Relaxed structures from a DFT study of an adlayer of CHC on Mo(321)

They can include metastable forms and reference structures, such as a clean host or a free molecule. Learned potentials proposed many of the starting structures, and made any amorphous part.

A slab (C2HMo66), relaxed in rev-vdW-DF2 with the first 30 atoms held:
69
Lattice="9.9571 0 0 -1.9914 11.1768 0 0 0 27.5" pbc="T T F"
Mo 0 0 6
Mo 7.966 1.863 6
Mo 5.974 3.726 6
Mo 3.983 5.588 6
Mo 1.991 7.451 6
Mo 0 9.314 6
Mo 2.987 0.532 6.841
Mo 0.996 2.395 6.841
Mo 8.961 4.258 6.841
Mo 6.97 6.121 6.841
Mo 4.978 7.983 6.841
Mo 2.987 9.846 6.841
Mo 5.974 1.065 7.683
Mo 3.983 2.927 7.683
Mo 1.991 4.79 7.683
Mo 0 6.653 7.683
Mo 7.966 8.516 7.683
Mo 5.974 10.379 7.683
Mo 8.961 1.597 8.525
Mo 6.97 3.46 8.525
Mo 4.978 5.322 8.525
Mo 2.987 7.185 8.525
Mo 0.996 9.048 8.525
Mo -0.996 10.911 8.525
Mo 3.983 0.266 9.366
Mo 1.991 2.129 9.366
Mo 0 3.992 9.366
Mo 7.966 5.854 9.366
Mo 5.974 7.717 9.366
Mo 3.983 9.58 9.366
Mo 6.984 0.798 10.228
Mo 4.991 2.657 10.189
Mo 3.004 4.514 10.226
Mo 1.014 6.383 10.215
Mo -0.973 8.239 10.216
Mo 6.997 10.104 10.209
Mo 0.043 1.321 11.073
Mo 8.005 3.16 11.07
Mo 6.003 5.031 11.068
Mo 4.016 6.894 11.065
Mo 2.032 8.757 11.074
Mo 0.047 10.619 11.073
Mo 3.017 1.855 11.908
Mo 1.043 3.722 11.897
Mo -0.961 5.546 11.915
Mo 7.01 7.432 11.904
Mo 5.018 9.272 11.898
Mo 3.023 11.165 11.916
Mo 8.037 0.461 12.761
Mo 5.971 2.43 12.771
Mo 3.986 4.258 12.77
Mo 2.004 6.127 12.782
Mo 0.017 7.963 12.77
Mo 8.013 9.825 12.775
Mo 0.987 1.09 13.48
Mo 6.926 4.885 13.486
Mo 4.938 6.683 13.495
Mo 2.959 8.511 13.494
Mo 1.012 10.399 13.495
Mo 8.873 2.891 13.572
Mo 1.94 3.43 14.233
Mo -0.043 5.273 14.224
Mo 7.95 7.17 14.23
Mo 5.937 9.003 14.234
Mo 4.055 10.943 14.234
Mo 3.897 1.621 14.27
C 7.288 1.725 14.397
C 6.003 1.837 15.012
H 5.892 2.48 15.903

A slab (C2HMo66), relaxed in rev-vdW-DF2 with the first 30 atoms held:
69
Lattice="9.9571 0 0 -1.9914 11.1768 0 0 0 27.5" pbc="T T F"
Mo 0 0 6
Mo 7.966 1.863 6
Mo 5.974 3.726 6
Mo 3.983 5.588 6
Mo 1.991 7.451 6
Mo 0 9.314 6
Mo 2.987 0.532 6.841
Mo 0.996 2.395 6.841
Mo 8.961 4.258 6.841
Mo 6.97 6.121 6.841
Mo 4.978 7.983 6.841
Mo 2.987 9.846 6.841
Mo 5.974 1.065 7.683
Mo 3.983 2.927 7.683
Mo 1.991 4.79 7.683
Mo 0 6.653 7.683
Mo 7.966 8.516 7.683
Mo 5.974 10.379 7.683
Mo 8.961 1.597 8.525
Mo 6.97 3.46 8.525
Mo 4.978 5.322 8.525
Mo 2.987 7.185 8.525
Mo 0.996 9.048 8.525
Mo -0.996 10.911 8.525
Mo 3.983 0.266 9.366
Mo 1.991 2.129 9.366
Mo 0 3.992 9.366
Mo 7.966 5.854 9.366
Mo 5.974 7.717 9.366
Mo 3.983 9.58 9.366
Mo 6.992 0.791 10.211
Mo 4.999 2.641 10.221
Mo 3.009 4.515 10.21
Mo 1.023 6.38 10.214
Mo -0.97 8.242 10.219
Mo 6.987 10.097 10.21
Mo 0.025 10.623 11.031
Mo 0.04 1.304 11.076
Mo 8.001 3.173 11.065
Mo 6.013 5.02 11.065
Mo 4.025 6.899 11.068
Mo 2.034 8.759 11.091
Mo 3.01 1.835 11.912
Mo 1.04 3.708 11.898
Mo -0.959 5.559 11.898
Mo 7.009 7.421 11.905
Mo 5.023 9.306 11.929
Mo 3.024 11.157 11.919
Mo 0.026 7.968 12.748
Mo 8.046 0.542 12.751
Mo 5.995 2.347 12.79
Mo 4.016 4.249 12.763
Mo 2.02 6.104 12.766
Mo 8.011 9.831 12.755
Mo 0.976 1.117 13.489
Mo 8.928 2.955 13.492
Mo 6.933 4.786 13.488
Mo 4.979 6.66 13.486
Mo 0.967 10.395 13.521
Mo 3 8.44 13.588
Mo 1.989 3.46 14.233
Mo -0.035 5.291 14.213
Mo 7.964 7.143 14.205
Mo 5.991 9.06 14.222
Mo 3.922 1.65 14.283
Mo 4.006 10.917 14.262
C 2.394 9.718 15.032
C 2.047 10.991 15.495
H 1.709 11.165 16.53

A slab (C6H3Mo66), relaxed in rev-vdW-DF2 with the first 30 atoms held:
75
Lattice="9.9571 0 0 -1.9914 11.1768 0 0 0 27.5" pbc="T T F"
Mo 0 0 6
Mo 7.966 1.863 6
Mo 5.974 3.726 6
Mo 3.983 5.588 6
Mo 1.991 7.451 6
Mo 0 9.314 6
Mo 2.987 0.532 6.841
Mo 0.996 2.395 6.841
Mo 8.961 4.258 6.841
Mo 6.97 6.121 6.841
Mo 4.978 7.983 6.841
Mo 2.987 9.846 6.841
Mo 5.974 1.065 7.683
Mo 3.983 2.927 7.683
Mo 1.991 4.79 7.683
Mo 0 6.653 7.683
Mo 7.966 8.516 7.683
Mo 5.974 10.379 7.683
Mo 8.961 1.597 8.525
Mo 6.97 3.46 8.525
Mo 4.978 5.322 8.525
Mo 2.987 7.185 8.525
Mo 0.996 9.048 8.525
Mo -0.996 10.911 8.525
Mo 3.983 0.266 9.366
Mo 1.991 2.129 9.366
Mo 0 3.992 9.366
Mo 7.966 5.854 9.366
Mo 5.974 7.717 9.366
Mo 3.983 9.58 9.366
Mo 6.98 0.798 10.23
Mo 4.991 2.664 10.181
Mo 2.997 4.524 10.23
Mo 1.008 6.389 10.18
Mo -0.986 8.25 10.23
Mo 6.982 10.115 10.18
Mo 0.036 1.324 11.082
Mo 8.008 3.167 11.065
Mo 6.01 5.05 11.082
Mo 4.025 6.892 11.065
Mo 2.027 8.776 11.082
Mo 0.042 10.618 11.066
Mo 5.034 0 11.901
Mo 3.023 1.811 11.921
Mo 1.051 3.726 11.9
Mo -0.96 5.536 11.92
Mo 7.025 7.451 11.9
Mo 5.014 9.262 11.921
Mo 7.994 0.48 12.749
Mo 4.012 4.206 12.749
Mo 0.029 7.932 12.749
Mo 5.972 2.44 12.763
Mo 1.989 6.165 12.762
Mo 7.963 9.891 12.763
Mo 0.975 1.139 13.506
Mo 6.949 4.865 13.506
Mo 2.967 8.59 13.506
Mo 8.903 2.901 13.597
Mo 4.92 6.626 13.597
Mo 0.937 10.352 13.597
Mo 2.026 3.515 14.238
Mo 8 7.241 14.237
Mo 4.018 10.966 14.238
Mo 3.889 1.563 14.295
Mo -0.094 5.289 14.295
Mo 5.881 9.014 14.295
C 7.294 1.778 14.415
C 3.311 5.504 14.416
C -0.672 9.227 14.415
C 6.002 1.876 15.016
C 2.019 5.601 15.017
C 7.993 9.326 15.017
H 5.863 2.552 15.879
H 1.88 6.278 15.88
H 7.856 10.001 15.881

A slab (C6H3Mo66), relaxed in rev-vdW-DF2 with the first 30 atoms held:
75
Lattice="9.9571 0 0 -1.9914 11.1768 0 0 0 27.5" pbc="T T F"
Mo 0 0 6
Mo 7.966 1.863 6
Mo 5.974 3.726 6
Mo 3.983 5.588 6
Mo 1.991 7.451 6
Mo 0 9.314 6
Mo 2.987 0.532 6.841
Mo 0.996 2.395 6.841
Mo 8.961 4.258 6.841
Mo 6.97 6.121 6.841
Mo 4.978 7.983 6.841
Mo 2.987 9.846 6.841
Mo 5.974 1.065 7.683
Mo 3.983 2.927 7.683
Mo 1.991 4.79 7.683
Mo 0 6.653 7.683
Mo 7.966 8.516 7.683
Mo 5.974 10.379 7.683
Mo 8.961 1.597 8.525
Mo 6.97 3.46 8.525
Mo 4.978 5.322 8.525
Mo 2.987 7.185 8.525
Mo 0.996 9.048 8.525
Mo -0.996 10.911 8.525
Mo 3.983 0.266 9.366
Mo 1.991 2.129 9.366
Mo 0 3.992 9.366
Mo 7.966 5.854 9.366
Mo 5.974 7.717 9.366
Mo 3.983 9.58 9.366
Mo 6.98 0.791 10.212
Mo 4.993 2.657 10.194
Mo 1 6.387 10.179
Mo -0.976 8.246 10.221
Mo 6.994 10.112 10.211
Mo 2.988 4.516 10.254
Mo 0.033 1.331 11.032
Mo 8.012 3.165 11.071
Mo 5.999 5.057 11.068
Mo 4.007 6.882 11.059
Mo 2.022 8.763 11.069
Mo 0.043 10.631 11.085
Mo 3.024 1.841 11.92
Mo 1.027 3.721 11.921
Mo -0.967 5.564 11.909
Mo 7.016 7.444 11.88
Mo 5.015 9.246 11.904
Mo 3.029 11.162 11.934
Mo 8.054 0.46 12.741
Mo 6.019 2.435 12.727
Mo 3.992 4.186 12.801
Mo 1.956 6.18 12.754
Mo -0.004 7.994 12.757
Mo 8.003 9.829 12.759
Mo 0.981 1.063 13.499
Mo 6.922 4.885 13.48
Mo 2.963 8.572 13.51
Mo 8.908 2.92 13.569
Mo 4.89 6.614 13.57
Mo 1.033 10.371 13.577
Mo 7.89 7.172 14.229
Mo 5.931 8.973 14.234
Mo 4.097 10.933 14.239
Mo 3.961 1.556 14.341
Mo -0.141 5.349 14.283
C 7.318 1.727 14.364
Mo 1.961 3.611 14.396
C 3.275 5.52 14.416
C 6.025 1.861 14.978
C 1.986 5.693 15.015
C 2.263 0.417 15.28
C 2.045 1.811 15.257
H 5.941 2.48 15.889
H 1.851 6.396 15.852
H 0.094 10.974 16.172

A slab (C6H3Mo66), relaxed in rev-vdW-DF2 with the first 30 atoms held:
75
Lattice="9.9571 0 0 -1.9914 11.1768 0 0 0 27.5" pbc="T T F"
Mo 0 0 6
Mo 7.966 1.863 6
Mo 5.974 3.726 6
Mo 3.983 5.588 6
Mo 1.991 7.451 6
Mo 0 9.314 6
Mo 2.987 0.532 6.841
Mo 0.996 2.395 6.841
Mo 8.961 4.258 6.841
Mo 6.97 6.121 6.841
Mo 4.978 7.983 6.841
Mo 2.987 9.846 6.841
Mo 5.974 1.065 7.683
Mo 3.983 2.927 7.683
Mo 1.991 4.79 7.683
Mo 0 6.653 7.683
Mo 7.966 8.516 7.683
Mo 5.974 10.379 7.683
Mo 8.961 1.597 8.525
Mo 6.97 3.46 8.525
Mo 4.978 5.322 8.525
Mo 2.987 7.185 8.525
Mo 0.996 9.048 8.525
Mo -0.996 10.911 8.525
Mo 3.983 0.266 9.366
Mo 1.991 2.129 9.366
Mo 0 3.992 9.366
Mo 7.966 5.854 9.366
Mo 5.974 7.717 9.366
Mo 3.983 9.58 9.366
Mo 6.983 0.799 10.227
Mo 4.997 2.665 10.186
Mo 2.994 4.521 10.227
Mo 1.001 6.387 10.174
Mo -0.983 8.249 10.231
Mo 6.979 10.105 10.183
Mo 0.046 1.325 11.096
Mo 8.016 3.168 11.065
Mo 6.007 5.047 11.08
Mo 4.021 6.884 11.056
Mo 2.029 8.767 11.073
Mo 0.044 10.622 11.076
Mo 3.027 1.817 11.928
Mo 1.046 3.731 11.898
Mo -0.979 5.548 11.931
Mo 7.03 7.449 11.899
Mo 5.019 9.255 11.912
Mo 3.042 11.165 11.898
Mo 8.004 0.478 12.745
Mo 0.054 7.939 12.746
Mo 5.989 2.447 12.778
Mo 4.014 4.215 12.751
Mo 1.985 6.16 12.751
Mo 7.952 9.872 12.766
Mo 6.914 4.866 13.497
Mo 2.991 8.573 13.487
Mo 0.998 1.108 13.554
Mo 8.915 2.898 13.595
Mo 4.915 6.604 13.598
Mo 0.961 10.355 13.577
Mo 2.024 3.52 14.24
Mo 4.009 10.963 14.225
Mo 3.916 1.599 14.288
Mo -0.116 5.308 14.287
Mo 7.977 7.271 14.275
Mo 5.865 8.982 14.252
C 7.327 1.776 14.417
C 3.291 5.51 14.419
C -0.73 9.039 14.419
C -0.952 10.407 14.749
C 6.036 1.855 15.02
C 1.993 5.612 15.002
H -1.354 10.687 15.738
H 5.89 2.506 15.9
H 1.841 6.29 15.863

A slab (C6H3Mo66), relaxed in rev-vdW-DF2 with the first 30 atoms held:
75
Lattice="9.9571 0 0 -1.9914 11.1768 0 0 0 27.5" pbc="T T F"
Mo 0 0 6
Mo 7.966 1.863 6
Mo 5.974 3.726 6
Mo 3.983 5.588 6
Mo 1.991 7.451 6
Mo 0 9.314 6
Mo 2.987 0.532 6.841
Mo 0.996 2.395 6.841
Mo 8.961 4.258 6.841
Mo 6.97 6.121 6.841
Mo 4.978 7.983 6.841
Mo 2.987 9.846 6.841
Mo 5.974 1.065 7.683
Mo 3.983 2.927 7.683
Mo 1.991 4.79 7.683
Mo 0 6.653 7.683
Mo 7.966 8.516 7.683
Mo 5.974 10.379 7.683
Mo 8.961 1.597 8.525
Mo 6.97 3.46 8.525
Mo 4.978 5.322 8.525
Mo 2.987 7.185 8.525
Mo 0.996 9.048 8.525
Mo -0.996 10.911 8.525
Mo 3.983 0.266 9.366
Mo 1.991 2.129 9.366
Mo 0 3.992 9.366
Mo 7.966 5.854 9.366
Mo 5.974 7.717 9.366
Mo 3.983 9.58 9.366
Mo 6.973 0.785 10.247
Mo 4.984 2.66 10.18
Mo 3.009 4.519 10.219
Mo 1.021 6.386 10.209
Mo -0.986 8.245 10.223
Mo 6.985 10.108 10.187
Mo 2.028 8.78 11.039
Mo 0.024 1.329 11.067
Mo 7.994 3.155 11.058
Mo 6.008 5.032 11.066
Mo 4.029 6.903 11.087
Mo 0.046 10.617 11.07
Mo 3.01 1.841 11.905
Mo 1.041 3.72 11.883
Mo -0.958 5.524 11.902
Mo 7.016 7.441 11.943
Mo 5.017 9.287 11.936
Mo 3.02 11.169 11.921
Mo 2.028 6.116 12.749
Mo 0.089 7.911 12.746
Mo 7.982 0.458 12.786
Mo 5.942 2.443 12.754
Mo 3.983 4.259 12.757
Mo 8.018 9.894 12.754
Mo 0.951 1.168 13.482
Mo 6.953 4.831 13.508
Mo 2.978 8.523 13.52
Mo 8.872 2.887 13.572
Mo 5.025 6.585 13.596
Mo 0.933 10.391 13.575
Mo 1.916 3.454 14.24
Mo -0.032 5.246 14.223
Mo 8.073 7.235 14.237
Mo 3.855 1.619 14.278
Mo 3.959 11.018 14.332
C 7.261 1.756 14.402
Mo 5.948 9.081 14.359
C -0.622 9.176 14.379
C 5.972 1.927 15.004
C 4.353 7.845 15.039
C 8.051 9.325 14.994
C 3.988 9.141 15.466
H 5.859 2.61 15.863
H 7.964 9.943 15.905
H 3.669 9.354 16.5

A slab (C8H4Mo66), relaxed in rev-vdW-DF2 with the first 30 atoms held:
78
Lattice="9.9571 0 0 -1.9914 11.1768 0 0 0 27.5" pbc="T T F"
Mo 0 0 6
Mo 7.966 1.863 6
Mo 5.974 3.726 6
Mo 3.983 5.588 6
Mo 1.991 7.451 6
Mo 0 9.314 6
Mo 2.987 0.532 6.841
Mo 0.996 2.395 6.841
Mo 8.961 4.258 6.841
Mo 6.97 6.121 6.841
Mo 4.978 7.983 6.841
Mo 2.987 9.846 6.841
Mo 5.974 1.065 7.683
Mo 3.983 2.927 7.683
Mo 1.991 4.79 7.683
Mo 0 6.653 7.683
Mo 7.966 8.516 7.683
Mo 5.974 10.379 7.683
Mo 8.961 1.597 8.525
Mo 6.97 3.46 8.525
Mo 4.978 5.322 8.525
Mo 2.987 7.185 8.525
Mo 0.996 9.048 8.525
Mo -0.996 10.911 8.525
Mo 3.983 0.266 9.366
Mo 1.991 2.129 9.366
Mo 0 3.992 9.366
Mo 7.966 5.854 9.366
Mo 5.974 7.717 9.366
Mo 3.983 9.58 9.366
Mo 6.974 0.79 10.22
Mo 4.992 2.665 10.191
Mo 2.992 4.52 10.248
Mo 1.006 6.385 10.161
Mo -0.984 8.258 10.229
Mo 6.985 10.114 10.191
Mo 0.024 1.326 11.038
Mo 8.014 3.164 11.064
Mo 6.003 5.057 11.074
Mo 4.022 6.891 11.056
Mo 2.031 8.784 11.082
Mo 0.04 10.632 11.097
Mo 5.027 0 11.931
Mo 3.029 1.83 11.928
Mo 1.037 3.728 11.919
Mo -0.963 5.535 11.903
Mo 7.02 7.442 11.883
Mo 5.016 9.263 11.921
Mo 8.02 0.481 12.739
Mo 6.008 2.456 12.723
Mo 1.99 6.177 12.732
Mo 0.032 7.921 12.706
Mo 3.991 4.186 12.798
Mo 7.975 9.879 12.78
Mo 0.98 1.155 13.517
Mo 6.923 4.846 13.501
Mo 2.977 8.578 13.511
Mo 8.907 2.929 13.583
Mo 4.936 6.626 13.581
Mo 0.921 10.338 13.676
Mo 7.976 7.201 14.219
Mo 4.05 10.935 14.245
Mo 3.938 1.558 14.346
Mo -0.128 5.311 14.299
Mo 5.905 9.009 14.298
C 7.293 1.752 14.373
Mo 1.982 3.663 14.412
C 3.307 5.562 14.414
C -0.674 9.05 14.389
C 5.996 1.89 14.975
C 2.011 5.756 14.998
C 8.022 9.267 15.02
C 2.232 0.48 15.339
C 2.042 1.873 15.277
H 1.867 6.487 15.811
H 5.897 2.529 15.873
H 7.965 9.944 15.891
H 0.04 11.089 16.26

A slab (C8H4Mo66), relaxed in rev-vdW-DF2 with the first 30 atoms held:
78
Lattice="9.9571 0 0 -1.9914 11.1768 0 0 0 27.5" pbc="T T F"
Mo 0 0 6
Mo 7.966 1.863 6
Mo 5.974 3.726 6
Mo 3.983 5.588 6
Mo 1.991 7.451 6
Mo 0 9.314 6
Mo 2.987 0.532 6.841
Mo 0.996 2.395 6.841
Mo 8.961 4.258 6.841
Mo 6.97 6.121 6.841
Mo 4.978 7.983 6.841
Mo 2.987 9.846 6.841
Mo 5.974 1.065 7.683
Mo 3.983 2.927 7.683
Mo 1.991 4.79 7.683
Mo 0 6.653 7.683
Mo 7.966 8.516 7.683
Mo 5.974 10.379 7.683
Mo 8.961 1.597 8.525
Mo 6.97 3.46 8.525
Mo 4.978 5.322 8.525
Mo 2.987 7.185 8.525
Mo 0.996 9.048 8.525
Mo -0.996 10.911 8.525
Mo 3.983 0.266 9.366
Mo 1.991 2.129 9.366
Mo 0 3.992 9.366
Mo 7.966 5.854 9.366
Mo 5.974 7.717 9.366
Mo 3.983 9.58 9.366
Mo 6.977 0.801 10.188
Mo 4.993 2.65 10.211
Mo 3.012 4.52 10.216
Mo 1.005 6.377 10.225
Mo -0.982 8.243 10.172
Mo 6.969 10.112 10.251
Mo 7.984 3.175 11.035
Mo 4.012 6.921 11.027
Mo 0.018 1.308 11.087
Mo 6.02 5.038 11.082
Mo 2.036 8.753 11.06
Mo 0.026 10.649 11.074
Mo 3.027 1.846 11.898
Mo 1.034 3.676 11.909
Mo -0.963 5.58 11.949
Mo 7.004 7.425 11.908
Mo 5.003 9.308 11.899
Mo 3.017 11.15 11.909
Mo 4.07 4.25 12.74
Mo 0.038 8.034 12.698
Mo 7.937 0.584 12.778
Mo 5.989 2.405 12.753
Mo 2.079 6.028 12.79
Mo 7.964 9.764 12.759
Mo 8.952 3.02 13.531
Mo 4.954 6.643 13.5
Mo 2.942 8.519 13.547
Mo 0.958 10.448 13.496
Mo 0.887 0.997 13.649
Mo 7.004 4.793 13.552
Mo 3.946 1.56 14.244
Mo 2.012 3.349 14.22
Mo 7.921 7.177 14.342
Mo 3.854 10.942 14.291
Mo 0.095 5.486 14.398
C 1.344 7.374 14.355
Mo 5.902 9.158 14.377
C 7.244 10.945 14.395
C 0.04 7.605 14.949
C 7.982 0.048 15.018
C 0.298 2.325 15.34
C 0.137 3.713 15.277
C 6.25 5.988 15.278
C 5.999 7.372 15.271
H -0.029 8.276 15.821
H 7.922 0.753 15.863
H 6.097 5.353 16.164
H 0.132 1.771 16.277

A slab (C8H4Mo66), relaxed in rev-vdW-DF2 with the first 30 atoms held:
78
Lattice="9.9571 0 0 -1.9914 11.1768 0 0 0 27.5" pbc="T T F"
Mo 0 0 6
Mo 7.966 1.863 6
Mo 5.974 3.726 6
Mo 3.983 5.588 6
Mo 1.991 7.451 6
Mo 0 9.314 6
Mo 2.987 0.532 6.841
Mo 0.996 2.395 6.841
Mo 8.961 4.258 6.841
Mo 6.97 6.121 6.841
Mo 4.978 7.983 6.841
Mo 2.987 9.846 6.841
Mo 5.974 1.065 7.683
Mo 3.983 2.927 7.683
Mo 1.991 4.79 7.683
Mo 0 6.653 7.683
Mo 7.966 8.516 7.683
Mo 5.974 10.379 7.683
Mo 8.961 1.597 8.525
Mo 6.97 3.46 8.525
Mo 4.978 5.322 8.525
Mo 2.987 7.185 8.525
Mo 0.996 9.048 8.525
Mo -0.996 10.911 8.525
Mo 3.983 0.266 9.366
Mo 1.991 2.129 9.366
Mo 0 3.992 9.366
Mo 7.966 5.854 9.366
Mo 5.974 7.717 9.366
Mo 3.983 9.58 9.366
Mo 6.984 0.807 10.229
Mo 4.996 2.663 10.185
Mo 2.991 4.518 10.23
Mo 1.009 6.389 10.187
Mo -0.989 8.243 10.239
Mo 6.981 10.111 10.164
Mo 6.004 5.049 11.04
Mo 0.045 1.326 11.079
Mo 8.013 3.176 11.1
Mo 4.027 6.889 11.066
Mo 2.021 8.78 11.074
Mo 0.043 10.616 11.057
Mo 3.028 1.816 11.922
Mo 1.044 3.727 11.939
Mo -0.959 5.558 11.937
Mo 7.007 7.454 11.914
Mo 5.005 9.262 11.9
Mo 3.036 11.173 11.885
Mo 8.002 0.454 12.705
Mo 4.045 4.204 12.745
Mo 2.036 6.179 12.748
Mo 7.967 9.89 12.736
Mo 5.991 2.437 12.789
Mo 0.016 7.916 12.783
Mo 0.99 1.114 13.51
Mo 6.971 4.882 13.531
Mo 2.942 8.58 13.502
Mo 4.918 6.673 13.584
Mo 0.952 10.355 13.585
Mo 8.899 2.81 13.715
Mo 2.045 3.513 14.241
Mo 3.991 10.929 14.222
Mo 3.92 1.562 14.295
Mo 7.963 7.336 14.343
Mo 5.862 9.022 14.296
C 7.29 1.571 14.4
Mo -0.042 5.379 14.356
C 3.343 5.473 14.386
C -0.67 9.245 14.403
C 6.033 1.813 15.029
C 2.063 5.616 15.006
C 7.992 9.432 14.991
C 8.332 4.202 15.071
C 7.962 5.487 15.503
H 7.87 10.145 15.826
H 6 2.491 15.9
H 1.971 6.243 15.912
H 7.643 5.705 16.536

A slab (C8H4Mo66), relaxed in rev-vdW-DF2 with the first 30 atoms held:
78
Lattice="9.9571 0 0 -1.9914 11.1768 0 0 0 27.5" pbc="T T F"
Mo 0 0 6
Mo 7.966 1.863 6
Mo 5.974 3.726 6
Mo 3.983 5.588 6
Mo 1.991 7.451 6
Mo 0 9.314 6
Mo 2.987 0.532 6.841
Mo 0.996 2.395 6.841
Mo 8.961 4.258 6.841
Mo 6.97 6.121 6.841
Mo 4.978 7.983 6.841
Mo 2.987 9.846 6.841
Mo 5.974 1.065 7.683
Mo 3.983 2.927 7.683
Mo 1.991 4.79 7.683
Mo 0 6.653 7.683
Mo 7.966 8.516 7.683
Mo 5.974 10.379 7.683
Mo 8.961 1.597 8.525
Mo 6.97 3.46 8.525
Mo 4.978 5.322 8.525
Mo 2.987 7.185 8.525
Mo 0.996 9.048 8.525
Mo -0.996 10.911 8.525
Mo 3.983 0.266 9.366
Mo 1.991 2.129 9.366
Mo 0 3.992 9.366
Mo 7.966 5.854 9.366
Mo 5.974 7.717 9.366
Mo 3.983 9.58 9.366
Mo 6.984 0.787 10.21
Mo 5.004 2.658 10.214
Mo 2.995 4.518 10.239
Mo 1.011 6.379 10.169
Mo -0.992 8.245 10.245
Mo 6.98 10.112 10.187
Mo 0.02 1.309 11.027
Mo 6.004 5.057 11.033
Mo 8.013 3.173 11.079
Mo 4.028 6.892 11.061
Mo 2.018 8.785 11.073
Mo 0.02 10.62 11.085
Mo 3.024 1.812 11.899
Mo -0.962 5.558 11.918
Mo 6.998 7.441 11.9
Mo 5.006 9.292 11.905
Mo 3.026 11.161 11.9
Mo 1.028 3.717 11.967
Mo 7.98 0.533 12.749
Mo 6.056 2.407 12.729
Mo 2.041 6.182 12.725
Mo 0.008 7.897 12.749
Mo 4.063 4.163 12.798
Mo 7.946 9.886 12.775
Mo 0.99 1.141 13.53
Mo 6.953 4.793 13.525
Mo 2.958 8.595 13.5
Mo 8.988 2.868 13.569
Mo 4.926 6.676 13.556
Mo 0.887 10.313 13.647
Mo 3.999 1.49 14.207
Mo -0.05 5.376 14.346
Mo 7.913 7.249 14.321
Mo 5.866 9.071 14.284
Mo 3.953 10.884 14.251
Mo 2.077 3.653 14.404
C 3.365 5.516 14.376
C -0.72 9.057 14.386
C 8.332 4.124 15.032
C 2.077 5.758 14.977
C 7.981 9.33 15.011
C 2.286 0.476 15.336
C 2.134 1.866 15.265
C 7.95 5.401 15.496
H 2.003 6.436 15.842
H 7.941 10.018 15.872
H 0.135 11.104 16.277
H 7.643 5.576 16.54

A slab (C10H5Mo66), relaxed in rev-vdW-DF2 with the first 30 atoms held:
81
Lattice="9.9571 0 0 -1.9914 11.1768 0 0 0 27.5" pbc="T T F"
Mo 0 0 6
Mo 7.966 1.863 6
Mo 5.974 3.726 6
Mo 3.983 5.588 6
Mo 1.991 7.451 6
Mo 0 9.314 6
Mo 2.987 0.532 6.841
Mo 0.996 2.395 6.841
Mo 8.961 4.258 6.841
Mo 6.97 6.121 6.841
Mo 4.978 7.983 6.841
Mo 2.987 9.846 6.841
Mo 5.974 1.065 7.683
Mo 3.983 2.927 7.683
Mo 1.991 4.79 7.683
Mo 0 6.653 7.683
Mo 7.966 8.516 7.683
Mo 5.974 10.379 7.683
Mo 8.961 1.597 8.525
Mo 6.97 3.46 8.525
Mo 4.978 5.322 8.525
Mo 2.987 7.185 8.525
Mo 0.996 9.048 8.525
Mo -0.996 10.911 8.525
Mo 3.983 0.266 9.366
Mo 1.991 2.129 9.366
Mo 0 3.992 9.366
Mo 7.966 5.854 9.366
Mo 5.974 7.717 9.366
Mo 3.983 9.58 9.366
Mo 6.983 0.795 10.172
Mo 4.983 2.657 10.217
Mo 3.005 4.522 10.2
Mo 0.996 6.374 10.236
Mo -0.986 8.248 10.169
Mo 6.975 10.117 10.247
Mo 7.994 3.195 11.038
Mo 4.001 6.917 11.031
Mo 0.033 1.319 11.089
Mo 6.016 5.037 11.09
Mo 2.034 8.751 11.052
Mo 0.027 10.65 11.081
Mo 3.027 1.849 11.912
Mo 1.038 3.695 11.931
Mo -0.961 5.594 11.945
Mo 7.007 7.413 11.916
Mo 5.011 9.309 11.896
Mo 3.02 11.121 11.902
Mo 6.032 2.329 12.695
Mo 4.023 4.292 12.739
Mo 0.027 8.055 12.696
Mo 7.973 0.574 12.764
Mo 2.035 6.052 12.78
Mo 7.967 9.764 12.754
Mo 8.959 3.019 13.519
Mo 4.947 6.721 13.508
Mo 0.951 10.418 13.516
Mo 6.886 4.756 13.643
Mo 2.944 8.519 13.56
Mo 0.924 1.013 13.675
Mo 4.019 1.573 14.223
C 5.287 3.446 14.346
Mo 7.898 7.171 14.341
Mo 3.873 10.885 14.307
Mo 1.965 3.401 14.352
Mo 0.044 5.507 14.398
C 1.321 7.397 14.369
Mo 5.921 9.193 14.389
C 7.282 10.965 14.4
C 0.015 7.637 14.946
C 8.011 0.079 15.009
C 4.025 3.681 14.98
C 0.258 2.333 15.342
C 0.061 3.725 15.28
C 6.218 6.034 15.334
C 5.99 7.418 15.285
H 7.939 0.81 15.831
H -0.081 8.314 15.812
H 3.991 4.326 15.878
H 0.056 1.764 16.263
H 6.054 5.457 16.257
